Relaxed structures: Ag(001) on Na2O(110) (antifluorite structure)

The metal film is strained to fit the substrate, and the learned potential PET-MAD placed it. DFT then relaxed the substrate's upper half and the film's two nearest planes, with the rest of the film rigid.

The interface (32 Ag, 30 Na and 15 O atoms), relaxed in r2SCAN+rVV10:
77
Lattice="0 5.4779 0 -11.6203 0 0 0 0 27.5979" pbc="T T F"
Na -9.685 1.254 5.5
Na -5.811 1.254 5.5
Na -1.938 1.254 5.5
Na -9.682 4.205 5.503
Na -5.808 4.205 5.503
Na -1.935 4.205 5.503
O -7.747 5.47 5.656
O -3.873 5.47 5.656
O 0 5.47 5.656
O -9.685 2.734 7.404
O -5.812 2.734 7.404
O -1.938 2.734 7.404
Na -7.747 1.364 7.475
Na -3.874 1.364 7.475
Na 0 1.364 7.475
Na -11.617 4.097 7.477
Na -7.744 4.097 7.477
Na -3.871 4.097 7.477
O -7.747 0 9.411
O -3.873 0 9.411
O 0 0 9.411
Na -9.684 1.369 9.411
Na -5.81 1.369 9.411
Na -1.937 1.369 9.411
Na -9.684 4.108 9.41
Na -5.81 4.108 9.41
Na -1.937 4.108 9.41
Na -7.742 1.387 11.308
Na -7.742 4.106 11.313
Na -11.611 1.387 11.368
Na -3.878 1.388 11.367
O -9.667 2.746 11.365
O -5.819 2.746 11.367
O -1.934 2.746 11.412
Na -11.611 4.105 11.37
Na -3.878 4.105 11.369
O -11.541 0.012 13.248
O -7.739 0.012 13.168
O -3.939 0.012 13.246
Na -9.617 1.357 13.284
Na -5.863 1.357 13.292
Na -9.619 4.149 13.285
Na -5.861 4.149 13.293
Na -1.932 1.328 13.36
Na -1.933 4.177 13.362
Ag -7.74 0.026 15.499
Ag -10.835 0.026 15.565
Ag -4.59 0.028 15.561
Ag -7.695 2.766 15.754
Ag -4.763 2.768 15.847
Ag -10.618 2.766 15.857
Ag -1.898 0.018 16.023
Ag -1.879 2.757 16.003
Ag -9.123 1.371 17.797
Ag -6.267 1.369 17.786
Ag -9.125 4.16 17.801
Ag -6.267 4.158 17.793
Ag -3.404 1.386 17.937
Ag -0.369 1.384 17.939
Ag -3.401 4.137 17.941
Ag -0.373 4.137 17.943
Ag -10.599 0.027 19.99
Ag -7.694 0.027 19.99
Ag -4.789 0.027 19.99
Ag -1.884 0.027 19.99
Ag -10.599 2.766 19.99
Ag -7.694 2.766 19.99
Ag -4.789 2.766 19.99
Ag -1.884 2.766 19.99
Ag -9.146 1.396 22.027
Ag -6.241 1.396 22.027
Ag -3.336 1.396 22.027
Ag -0.431 1.396 22.027
Ag -9.146 4.135 22.027
Ag -6.241 4.135 22.027
Ag -3.336 4.135 22.027
Ag -0.431 4.135 22.027

The substrate's slab alone (30 Na and 15 O atoms), relaxed in r2SCAN+rVV10:
45
Lattice="0 5.4779 0 -11.6203 0 0 0 0 27.5979" pbc="T T F"
Na -9.685 1.254 5.5
Na -5.811 1.254 5.5
Na -1.938 1.254 5.5
Na -9.682 4.205 5.503
Na -5.808 4.205 5.503
Na -1.935 4.205 5.503
O -7.747 5.47 5.656
O -3.873 5.47 5.656
O 0 5.47 5.656
O -9.685 2.734 7.404
O -5.812 2.734 7.404
O -1.938 2.734 7.404
Na -7.747 1.364 7.475
Na -3.874 1.364 7.475
Na 0 1.364 7.475
Na -11.617 4.097 7.477
Na -7.744 4.097 7.477
Na -3.871 4.097 7.477
O -7.747 0 9.41
O -3.873 0 9.41
O 0 0 9.41
Na -9.684 1.369 9.41
Na -5.81 1.369 9.41
Na -1.937 1.369 9.41
Na -9.684 4.108 9.41
Na -5.81 4.108 9.41
Na -1.937 4.108 9.41
Na -7.75 1.373 11.343
Na -3.876 1.373 11.343
Na -0.003 1.373 11.343
Na -11.618 4.107 11.342
Na -7.745 4.107 11.342
Na -3.871 4.107 11.342
O -9.685 2.738 11.414
O -5.811 2.738 11.414
O -1.938 2.738 11.414
O -7.747 5.476 13.166
O -3.874 5.476 13.166
O 0 5.476 13.166
Na -9.684 1.256 13.319
Na -5.811 1.256 13.319
Na -1.938 1.256 13.319
Na -9.681 4.211 13.32
Na -5.807 4.211 13.32
Na -1.934 4.211 13.32

The strained film alone (32 Ag atoms), relaxed in r2SCAN+rVV10:
32
Lattice="0 5.4779 0 -11.6203 0 0 0 0 27.5979" pbc="T T F"
Ag -10.559 0.589 15.377
Ag -7.654 0.589 15.377
Ag -4.749 0.589 15.377
Ag -1.844 0.589 15.377
Ag -10.559 3.328 15.377
Ag -7.654 3.328 15.377
Ag -4.749 3.328 15.377
Ag -1.844 3.328 15.377
Ag -9.105 1.958 17.465
Ag -6.2 1.958 17.465
Ag -3.295 1.958 17.465
Ag -0.39 1.958 17.465
Ag -9.105 4.697 17.465
Ag -6.2 4.697 17.465
Ag -3.295 4.697 17.465
Ag -0.39 4.697 17.465
Ag -10.558 0.588 19.593
Ag -7.653 0.588 19.593
Ag -4.748 0.588 19.593
Ag -1.843 0.588 19.593
Ag -10.558 3.327 19.593
Ag -7.653 3.327 19.593
Ag -4.748 3.327 19.593
Ag -1.843 3.327 19.593
Ag -9.105 1.958 21.631
Ag -6.2 1.958 21.631
Ag -3.295 1.958 21.631
Ag -0.39 1.958 21.631
Ag -9.105 4.697 21.631
Ag -6.2 4.697 21.631
Ag -3.295 4.697 21.631
Ag -0.39 4.697 21.631
